Relaxed structures from a DFT study of CHCCHC(C)CHC adsorbed on Ru(10-11)

They can include metastable forms and reference structures, such as a clean host or a free molecule. Learned potentials proposed many of the starting structures, and made any amorphous part.

A slab (C7H3Ru56), relaxed in rev-vdW-DF2 with the first 28 atoms held:
66
Lattice="9.7555 0 0 -4.8777 9.4871 0 0 0 22.5" pbc="T T F"
Ru 3.493 0 6
Ru 8.371 1.355 6
Ru 3.493 2.711 6
Ru -1.385 4.066 6
Ru 3.493 5.421 6
Ru -1.385 6.777 6
Ru 3.493 8.132 6
Ru 0.866 0 6.343
Ru 5.743 1.355 6.343
Ru 0.866 2.711 6.343
Ru 5.744 4.066 6.343
Ru 0.866 5.421 6.343
Ru 5.744 6.777 6.343
Ru 0.866 8.132 6.343
Ru 7.241 0 8.058
Ru 2.363 1.355 8.058
Ru 7.241 2.711 8.058
Ru 2.363 4.066 8.058
Ru -2.515 5.421 8.058
Ru 2.363 6.777 8.058
Ru -2.515 8.132 8.058
Ru 4.614 0 8.401
Ru -0.264 1.355 8.401
Ru 4.614 2.711 8.401
Ru -0.264 4.066 8.401
Ru 4.614 5.421 8.401
Ru -0.264 6.777 8.401
Ru 4.614 8.132 8.401
Ru 1.236 0.002 10.137
Ru 6.085 1.363 10.113
Ru 6.089 4.063 10.136
Ru 1.229 5.438 10.133
Ru 6.099 6.774 10.144
Ru 1.206 8.138 10.122
Ru 1.245 2.717 10.185
Ru 8.345 0.008 10.451
Ru 3.464 1.353 10.466
Ru -1.387 2.72 10.476
Ru 3.465 4.083 10.476
Ru -1.399 5.402 10.488
Ru 3.478 6.798 10.474
Ru -1.407 8.136 10.483
Ru 4.989 0.026 12.121
Ru 4.991 2.703 12.127
Ru 5.039 5.414 12.129
Ru 0.116 6.813 12.135
Ru 0.126 1.282 12.235
Ru 5.002 8.103 12.158
Ru 0.163 4.115 12.271
Ru -2.541 6.768 12.42
Ru -2.479 9.445 12.427
Ru 7.217 1.399 12.459
Ru 7.241 4.073 12.482
Ru 2.375 5.586 12.471
Ru 2.341 8.129 12.485
Ru 2.405 2.662 12.599
C -1.107 2.717 13.324
C 3.551 9.466 13.385
C 1.331 3.802 14.018
C 2.625 4.37 14.019
C 9.327 0.55 14.335
C -0.26 1.986 14.278
C 0.992 2.596 14.673
H 3.359 4.326 14.83
H -4.657 9.432 14.977
H 1.598 2.177 15.484

A slab (C7H3Ru56), relaxed in rev-vdW-DF2 with the first 28 atoms held:
66
Lattice="9.7555 0 0 -4.8777 9.4871 0 0 0 22.5" pbc="T T F"
Ru 3.493 0 6
Ru 8.371 1.355 6
Ru 3.493 2.711 6
Ru -1.385 4.066 6
Ru 3.493 5.421 6
Ru -1.385 6.777 6
Ru 3.493 8.132 6
Ru 0.866 0 6.343
Ru 5.743 1.355 6.343
Ru 0.866 2.711 6.343
Ru 5.744 4.066 6.343
Ru 0.866 5.421 6.343
Ru 5.744 6.777 6.343
Ru 0.866 8.132 6.343
Ru 7.241 0 8.058
Ru 2.363 1.355 8.058
Ru 7.241 2.711 8.058
Ru 2.363 4.066 8.058
Ru -2.515 5.421 8.058
Ru 2.363 6.777 8.058
Ru -2.515 8.132 8.058
Ru 4.614 0 8.401
Ru -0.264 1.355 8.401
Ru 4.614 2.711 8.401
Ru -0.264 4.066 8.401
Ru 4.614 5.421 8.401
Ru -0.264 6.777 8.401
Ru 4.614 8.132 8.401
Ru 6.111 1.374 10.137
Ru 1.203 2.716 10.139
Ru 6.074 4.075 10.136
Ru 1.233 5.414 10.133
Ru 6.077 6.779 10.122
Ru -3.679 9.481 10.136
Ru 1.239 8.135 10.151
Ru 8.337 0.008 10.477
Ru 3.452 1.371 10.472
Ru 8.333 2.737 10.5
Ru 3.474 4.059 10.497
Ru -1.423 5.419 10.463
Ru 3.453 6.773 10.479
Ru -1.4 8.138 10.458
Ru 0.135 1.333 12.136
Ru 4.997 5.444 12.132
Ru 4.968 8.126 12.141
Ru 4.95 0.042 12.161
Ru 5.006 2.729 12.194
Ru 0.112 4.045 12.171
Ru 0.142 6.719 12.197
Ru 2.314 2.702 12.412
Ru 2.398 5.376 12.434
Ru 2.327 0.003 12.481
Ru 7.272 1.403 12.469
Ru 7.25 4.103 12.512
Ru -2.517 6.805 12.499
Ru 2.356 8.105 12.575
C -1.1 8.143 13.316
C -1.216 5.44 13.415
C 5.679 1.343 13.84
C 6.133 0.006 13.859
C -0.12 7.499 14.211
C -0.261 6.055 14.307
C 1.156 8.206 14.5
H 5.263 1.812 14.743
H 0.439 5.469 14.913
H 1.758 7.929 15.371

A slab (C7H3Ru56), relaxed in rev-vdW-DF2 with the first 28 atoms held:
66
Lattice="9.7555 0 0 -4.8777 9.4871 0 0 0 22.5" pbc="T T F"
Ru 3.493 0 6
Ru 8.371 1.355 6
Ru 3.493 2.711 6
Ru -1.385 4.066 6
Ru 3.493 5.421 6
Ru -1.385 6.777 6
Ru 3.493 8.132 6
Ru 0.866 0 6.343
Ru 5.743 1.355 6.343
Ru 0.866 2.711 6.343
Ru 5.744 4.066 6.343
Ru 0.866 5.421 6.343
Ru 5.744 6.777 6.343
Ru 0.866 8.132 6.343
Ru 7.241 0 8.058
Ru 2.363 1.355 8.058
Ru 7.241 2.711 8.058
Ru 2.363 4.066 8.058
Ru -2.515 5.421 8.058
Ru 2.363 6.777 8.058
Ru -2.515 8.132 8.058
Ru 4.614 0 8.401
Ru -0.264 1.355 8.401
Ru 4.614 2.711 8.401
Ru -0.264 4.066 8.401
Ru 4.614 5.421 8.401
Ru -0.264 6.777 8.401
Ru 4.614 8.132 8.401
Ru 6.084 1.341 10.14
Ru 1.25 2.76 10.123
Ru 6.085 4.061 10.147
Ru 1.187 5.438 10.074
Ru 1.209 8.134 10.128
Ru -3.634 9.476 10.149
Ru 6.108 6.792 10.161
Ru 3.463 1.369 10.491
Ru 8.329 2.711 10.45
Ru 3.49 4.112 10.454
Ru -1.426 5.424 10.473
Ru 3.462 6.786 10.52
Ru -1.406 8.125 10.478
Ru 3.482 9.452 10.482
Ru 0.128 1.415 12.094
Ru 5.013 2.679 12.143
Ru 0.107 4.101 12.12
Ru 0.156 6.805 12.136
Ru 0.151 9.464 12.142
Ru 4.978 5.373 12.195
Ru 5.067 8.086 12.308
Ru 7.231 4.043 12.409
Ru -2.463 6.715 12.449
Ru 7.249 1.379 12.487
Ru 2.348 2.746 12.492
Ru 2.256 5.384 12.487
Ru -2.472 9.483 12.542
Ru 2.453 8.135 12.604
C 8.704 0.139 13.344
C 1.367 1.513 13.67
C 3.794 7.002 13.845
C 3.72 5.587 13.878
C 4.838 9.148 14.296
C 1.191 0.432 14.545
C 4.784 7.755 14.551
H 3.854 4.988 14.787
H 5.544 7.254 15.161
H 1.804 0.232 15.432

A slab (C7H3Ru56), relaxed in rev-vdW-DF2 with the first 28 atoms held:
66
Lattice="9.7555 0 0 -4.8777 9.4871 0 0 0 22.5" pbc="T T F"
Ru 3.493 0 6
Ru 8.371 1.355 6
Ru 3.493 2.711 6
Ru -1.385 4.066 6
Ru 3.493 5.421 6
Ru -1.385 6.777 6
Ru 3.493 8.132 6
Ru 0.866 0 6.343
Ru 5.743 1.355 6.343
Ru 0.866 2.711 6.343
Ru 5.744 4.066 6.343
Ru 0.866 5.421 6.343
Ru 5.744 6.777 6.343
Ru 0.866 8.132 6.343
Ru 7.241 0 8.058
Ru 2.363 1.355 8.058
Ru 7.241 2.711 8.058
Ru 2.363 4.066 8.058
Ru -2.515 5.421 8.058
Ru 2.363 6.777 8.058
Ru -2.515 8.132 8.058
Ru 4.614 0 8.401
Ru -0.264 1.355 8.401
Ru 4.614 2.711 8.401
Ru -0.264 4.066 8.401
Ru 4.614 5.421 8.401
Ru -0.264 6.777 8.401
Ru 4.614 8.132 8.401
Ru 1.209 0.011 10.135
Ru 1.212 2.72 10.105
Ru 1.216 5.419 10.13
Ru 6.111 6.798 10.143
Ru 1.222 8.129 10.129
Ru 6.107 1.363 10.157
Ru 6.12 4.074 10.154
Ru 3.474 1.369 10.476
Ru 8.355 2.697 10.456
Ru 3.484 4.07 10.492
Ru -1.413 5.435 10.471
Ru 3.482 6.763 10.482
Ru -1.393 8.174 10.469
Ru 3.459 9.482 10.48
Ru 0.112 1.373 12.123
Ru 0.137 4.054 12.112
Ru 0.129 6.78 12.126
Ru 5.01 8.149 12.146
Ru 5.002 0.007 12.215
Ru 5.01 2.688 12.257
Ru 5.047 5.436 12.254
Ru 7.286 1.335 12.433
Ru 2.323 8.136 12.412
Ru 2.348 2.684 12.514
Ru 7.325 4.059 12.501
Ru 2.327 5.491 12.464
Ru -2.496 6.851 12.52
Ru -2.53 9.44 12.464
C 3.672 4.204 13.272
C 3.715 1.205 13.38
C 6.091 4.874 14.004
C -2.483 5.614 14.111
C 4.262 3.361 14.288
C 3.419 2.124 14.431
C 5.586 3.685 14.648
H -1.791 5.632 14.961
H 2.795 1.907 15.304
H 6.162 3.127 15.393
